Relaxed structures: bilayer TaCoTe3

The layers stand free in vacuum.

One layer alone (2 Co, 2 Ta and 6 Te atoms), relaxed in r2SCAN+rVV10:
10
Lattice="3.6204 0 0 0 10.2628 0 0 0 25.92" pbc="T T F"
Te 2.715 0.357 14.264
Te 2.715 3.978 14.782
Te 0.905 7.37 14.974
Ta 0.905 9.995 16.225
Co 2.715 1.899 16.309
Co 0.905 3.809 16.581
Ta 2.715 5.977 16.665
Te 2.715 8.602 17.917
Te 0.905 1.73 18.108
Te 0.905 5.351 18.627
